Relaxed point defects in Zr3AlC (Cmcm)

Each is one defect in a periodic cell, named by the atoms that it adds and removes. Nearby atoms may have rearranged, and its site needn't be the most stable one. Unless it was free, the lattice is the bulk crystal's, which may come from another functional.

Hf in place of one Zr atom (Al12C12HfZr35), relaxed in r2SCAN:
60
Lattice="-10.2271 0 0 5.1135 5.8357 9.1504 0 23.343 18.3009" pbc="T T T"
C -6.818 0.001 0.001
C -3.409 0.001 0.001
C 0 0.001 0.002
Al -5.114 2.908 2.288
Zr -6.82 4.344 4.191
Zr -3.407 4.344 4.191
Zr 0 4.346 4.197
C -8.522 5.837 4.577
C -5.114 5.835 4.576
C -1.705 5.837 4.577
Zr -5.114 5.323 6.864
Zr -1.704 5.324 6.865
Zr 1.704 5.324 6.865
Zr -6.817 7.331 8.768
Zr -3.41 7.331 8.768
Zr 0 7.328 8.766
C -6.804 11.66 9.151
C -3.423 11.66 9.151
C 0 11.667 9.152
Hf -5.114 10.197 9.524
Zr -1.711 10.176 9.534
Zr 1.711 10.176 9.534
Al -3.427 8.753 11.43
Al 3.427 8.753 11.43
Zr -6.81 12.178 11.437
Zr -3.417 12.178 11.437
Zr 0 12.18 11.437
Al -8.52 14.571 11.438
Al -5.114 14.576 11.437
Al -1.707 14.571 11.438
Zr -6.819 16.017 13.341
Zr -3.408 16.017 13.341
Zr 0 16.018 13.339
C -5.114 17.507 13.727
Zr -5.114 13.163 14.11
Zr -1.704 13.162 14.112
Zr 1.704 13.162 14.112
Al -3.408 14.602 16.013
Al 0 14.607 16.02
Al 3.408 14.602 16.013
Zr -5.114 16.994 16.015
Zr -1.702 16.993 16.012
Zr 1.702 16.993 16.012
Zr -6.823 18.991 17.92
Zr -3.404 18.991 17.92
Zr 0 19.001 17.914
Zr -5.114 21.853 18.689
Zr -1.706 21.853 18.684
Zr 1.706 21.853 18.684
Zr 0 23.849 20.589
Zr -6.822 23.863 20.588
Zr -3.406 23.863 20.588
C -3.409 23.344 22.875
C 3.409 23.344 22.875
Zr -5.114 24.836 23.259
Zr -1.704 24.835 23.258
Zr 1.704 24.835 23.258
Al -3.406 26.273 25.164
Al 0 26.269 25.168
Al 3.406 26.273 25.164

Hf in place of one Al atom (Al11C12HfZr36), relaxed in r2SCAN:
60
Lattice="-10.2271 0 0 5.1135 5.8357 9.1504 0 23.343 18.3009" pbc="T T T"
Al -8.504 2.91 2.288
Al -5.114 2.888 2.288
Al -1.724 2.91 2.288
Zr -6.803 4.347 4.194
Zr -3.424 4.347 4.194
Zr 0 4.312 4.209
C -8.522 5.792 4.59
C -1.705 5.792 4.59
Zr -1.704 5.311 6.871
Zr 1.704 5.311 6.871
Zr -5.114 5.361 6.851
Zr -6.824 7.337 8.755
Zr -3.403 7.337 8.755
Zr 0 7.324 8.757
C -5.114 5.876 9.135
C -6.819 11.628 9.135
C -3.408 11.628 9.135
C -1.698 5.846 9.153
C 1.698 5.846 9.153
Zr -5.114 10.148 9.517
Zr -1.69 10.183 9.532
Zr 1.69 10.183 9.532
Zr -6.821 12.106 11.438
Zr -3.407 12.106 11.438
Zr 0 12.229 11.438
Al -8.445 14.572 11.438
Hf -5.114 14.557 11.438
Al -1.782 14.572 11.438
Zr 0 16.006 13.316
Zr -6.821 16.036 13.366
Zr -3.406 16.036 13.366
C 0 11.696 13.718
Zr -5.114 13.136 14.12
Zr -1.74 13.174 14.086
Zr 1.74 13.174 14.086
Al -3.418 14.621 16.024
Al 0 14.589 15.984
Al 3.418 14.621 16.024
Zr -5.114 17.033 16.025
Zr -1.704 16.982 16.006
Zr 1.704 16.982 16.006
Al -5.114 20.424 16.043
Zr -3.373 19.009 17.94
Zr 0 18.972 17.907
Zr 3.373 19.009 17.94
C -5.114 17.532 18.308
Zr -5.114 21.841 18.71
Zr -8.52 21.872 18.66
Zr -1.707 21.872 18.66
Zr -6.806 23.868 20.588
Zr -3.421 23.868 20.588
Zr 0 23.877 20.588
C -3.416 23.353 22.874
C 0 23.383 22.892
C 3.416 23.353 22.874
Zr -5.114 24.831 23.269
Zr -1.711 24.845 23.271
Zr 1.711 24.845 23.271
Al -3.418 26.292 25.153
Al 3.418 26.292 25.153

Hf in place of one C atom (Al12C11HfZr36), relaxed in r2SCAN:
60
Lattice="-10.2271 0 0 5.1135 5.8357 9.1504 0 23.343 18.3009" pbc="T T T"
C -6.744 0 0
C -3.483 0 0
Hf 0 0 0
Al -5.114 2.867 2.275
Zr -6.829 4.345 4.155
Zr -3.398 4.345 4.155
Zr 0 4.331 4.196
Zr -5.114 5.143 6.565
Zr -1.742 5.317 6.846
Zr 1.742 5.317 6.846
Al -5.114 8.718 6.917
Zr 0 7.336 8.729
Zr -3.131 7.509 8.757
Zr 3.131 7.509 8.757
C -6.808 11.671 9.15
C -3.419 11.671 9.15
C 0 11.671 9.15
Zr -5.114 10.161 9.538
Zr -1.707 10.179 9.528
Zr 1.707 10.179 9.528
Al -3.381 8.788 11.448
Al 3.381 8.788 11.448
Zr -6.805 12.215 11.428
Zr -3.422 12.215 11.428
Zr 0 12.171 11.411
Al -8.587 14.528 11.506
Al -1.64 14.528 11.506
Zr -6.821 16.017 13.329
Zr -3.406 16.017 13.329
Zr 0 16.032 13.36
C 0 11.705 13.627
C -3.414 11.677 13.711
C 3.414 11.677 13.711
C -8.527 17.502 13.74
C -1.7 17.502 13.74
C -5.114 17.474 13.825
Zr -5.114 13.146 14.091
Zr -1.708 13.161 14.122
Zr 1.708 13.161 14.122
Al -3.474 14.651 15.945
Al 3.474 14.651 15.945
Zr -5.114 17.008 16.04
Zr -1.691 16.964 16.024
Zr 1.691 16.964 16.024
Al -8.494 20.391 16.004
Al -1.733 20.391 16.004
Zr -6.821 19 17.923
Zr -3.406 19 17.923
Zr 0 19.018 17.913
Zr -8.244 21.67 18.694
Zr -1.983 21.67 18.694
Zr -5.114 21.843 18.722
Al 0 20.461 20.535
Zr -6.856 23.862 20.606
Zr -3.372 23.862 20.606
Zr 0 24.036 20.886
Zr -5.114 24.848 23.255
Zr -1.716 24.834 23.297
Zr 1.716 24.834 23.297
Al 0 26.311 25.176
